Relaxed structures: Cmcm ZrSi(010) on I-43d Sc4C3(100)

4 cells of ZrSi(010) on 1 of Sc4C3(100), with [100] along [001]; the film is strained by −4.1% and −4.4% in the plane and +1.7% along its normal. The learned potential PET-MAD placed the film on the substrate, for up to three pairs of terminations. DFT then relaxed up to 6 Å on each side of the interface, with the rest of the substrate held and the rest of the film rigid, and the same atoms of each slab alone.

The interface (39 C, 52 Sc, 24 Si and 24 Zr atoms), relaxed in r2SCAN+rVV10:
139
Lattice="7.1939 0 0 0 7.1939 0 0 0 51.2" pbc="T T F"
Sc 4.596 5.799 6.552
Sc 6.258 2.552 7.02
C 6.369 4.834 7.095
C 5.186 0.572 7.43
Sc 0.075 6.89 7.698
Sc 3.023 0.51 8.047
C 0.979 1.895 8.053
C 2.951 5.465 8.221
Sc 3.402 3.326 8.656
Sc 0.572 4.153 8.686
C 5.487 3.534 9.428
Sc 5.117 5.691 9.565
Sc 5.674 1.403 9.73
C 0.059 6.432 9.931
C 3.502 1.034 10.104
Sc 1.334 1.522 10.342
Sc 2.224 5.861 10.415
C 1.806 3.689 10.813
Sc 3.946 3.263 11.483
Sc 6.796 3.943 11.466
C 4.542 5.431 11.8
C 6.366 1.784 11.88
Sc 3.958 0.361 12.185
Sc 6.833 6.833 12.185
C 1.798 0 12.723
Sc 1.437 2.16 13.261
Sc 2.16 5.034 13.261
C 3.597 2.698 13.622
C 0 4.496 13.622
Sc 5.757 2.16 13.983
Sc 5.034 5.034 13.983
C 5.395 0 14.522
Sc 3.236 0.361 15.06
Sc 0.361 6.833 15.06
C 0.899 1.798 15.421
C 2.698 5.395 15.421
Sc 3.236 3.236 15.782
Sc 0.361 3.958 15.782
C 5.395 3.597 16.32
Sc 5.757 1.437 16.858
Sc 5.034 5.757 16.858
C 3.597 0.899 17.219
C 0 6.295 17.219
Sc 1.437 1.437 17.58
Sc 2.16 5.757 17.58
C 1.798 3.597 18.119
Sc 3.958 3.236 18.657
Sc 6.833 3.958 18.657
C 6.295 1.798 19.018
C 4.496 5.395 19.018
Sc 3.958 0.361 19.379
Sc 6.833 6.833 19.379
C 1.798 0 19.917
Sc 1.437 2.16 20.455
Sc 2.16 5.034 20.455
C 3.597 2.698 20.816
C 0 4.496 20.816
Sc 5.757 2.16 21.177
Sc 5.034 5.034 21.177
C 5.395 0 21.715
Sc 3.236 0.361 22.254
Sc 0.361 6.833 22.254
C 0.899 1.798 22.615
C 2.698 5.395 22.615
Sc 3.236 3.236 22.976
Sc 0.361 3.958 22.976
C 5.395 3.597 23.514
Sc 5.757 1.437 24.052
Sc 5.034 5.757 24.052
C 3.581 0.898 24.41
C 0.004 6.301 24.403
Sc 2.154 5.761 24.736
Sc 1.428 1.48 24.795
C 1.805 3.627 25.297
Sc 3.968 3.214 25.826
Sc 6.835 3.958 25.872
C 6.301 1.803 26.192
C 4.518 5.361 26.215
Sc 3.971 0.324 26.523
Sc 6.825 6.849 26.541
C 1.806 7.154 27.296
Sc 2.212 4.934 27.571
Sc 1.415 2.21 27.856
C 3.573 2.569 27.901
C 0.082 4.529 27.972
Sc 5.656 2.126 28.378
Sc 5.137 5.042 28.478
C 5.426 7.179 28.606
Sc 3.242 0.474 29.145
Sc 0.34 6.629 29.233
C 1.421 1.462 30.224
Si 3.139 5.31 30.779
Si 6.872 1.727 31.057
Si 3.099 1.739 31.337
Si 6.73 5.249 31.308
Zr 5.003 7.112 31.677
Zr 1.378 3.543 31.884
Zr 4.949 3.507 31.864
Zr 1.381 7.072 32.024
Zr 6.767 1.703 33.947
Zr 3.168 5.297 33.934
Zr 3.149 1.702 34.005
Zr 6.751 5.299 34.022
Si 4.956 3.499 34.648
Si 4.957 7.1 34.605
Si 1.366 3.505 34.659
Si 1.366 7.089 34.709
Si 1.363 1.701 36.227
Si 4.96 1.701 36.227
Si 1.363 5.298 36.227
Si 4.96 5.298 36.227
Zr 3.162 3.5 36.956
Zr 6.759 3.5 36.956
Zr 3.162 7.097 36.956
Zr 6.759 7.097 36.956
Zr 1.363 1.701 39.007
Zr 4.96 1.701 39.007
Zr 1.363 5.298 39.007
Zr 4.96 5.298 39.007
Si 3.162 3.499 39.736
Si 6.759 3.499 39.736
Si 3.162 7.096 39.736
Si 6.759 7.096 39.736
Si 3.162 1.704 41.284
Si 6.759 1.704 41.284
Si 3.162 5.301 41.284
Si 6.759 5.301 41.284
Zr 1.364 3.501 41.958
Zr 4.961 3.501 41.958
Zr 1.364 7.098 41.958
Zr 4.961 7.098 41.958
Zr 3.16 1.701 44.099
Zr 6.757 1.701 44.099
Zr 3.16 5.298 44.099
Zr 6.757 5.298 44.099
Si 1.361 3.5 44.713
Si 4.958 3.5 44.713
Si 1.361 7.097 44.713
Si 4.958 7.097 44.713

The strained slab of Cmcm ZrSi(010) alone (24 Si and 24 Zr atoms), relaxed in r2SCAN+rVV10:
48
Lattice="7.1939 0 0 0 7.1939 0 0 0 26.88" pbc="T T F"
Si 3.179 1.695 6.702
Si 6.776 1.695 6.702
Si 3.179 5.292 6.702
Si 6.776 5.292 6.702
Zr 1.38 3.494 7.286
Zr 4.977 3.494 7.286
Zr 1.38 7.091 7.286
Zr 4.977 7.091 7.286
Zr 3.179 1.696 9.454
Zr 6.777 1.696 9.454
Zr 3.179 5.293 9.454
Zr 6.777 5.293 9.454
Si 1.381 3.494 10.108
Si 4.978 3.494 10.108
Si 1.381 7.091 10.108
Si 4.978 7.091 10.108
Si 1.381 1.696 11.685
Si 4.978 1.696 11.685
Si 1.381 5.293 11.685
Si 4.978 5.293 11.685
Zr 3.18 3.495 12.415
Zr 6.777 3.495 12.415
Zr 3.18 7.092 12.415
Zr 6.777 7.092 12.415
Zr 1.38 1.696 14.466
Zr 4.977 1.696 14.466
Zr 1.38 5.293 14.466
Zr 4.977 5.293 14.466
Si 3.18 3.494 15.194
Si 6.777 3.494 15.194
Si 3.18 7.091 15.194
Si 6.777 7.091 15.194
Si 3.18 1.699 16.742
Si 6.777 1.699 16.742
Si 3.18 5.296 16.742
Si 6.777 5.296 16.742
Zr 1.382 3.496 17.417
Zr 4.979 3.496 17.417
Zr 1.382 7.093 17.417
Zr 4.979 7.093 17.417
Zr 3.178 1.696 19.558
Zr 6.775 1.696 19.558
Zr 3.178 5.293 19.558
Zr 6.775 5.293 19.558
Si 1.379 3.495 20.172
Si 4.976 3.495 20.172
Si 1.379 7.092 20.172
Si 4.976 7.092 20.172
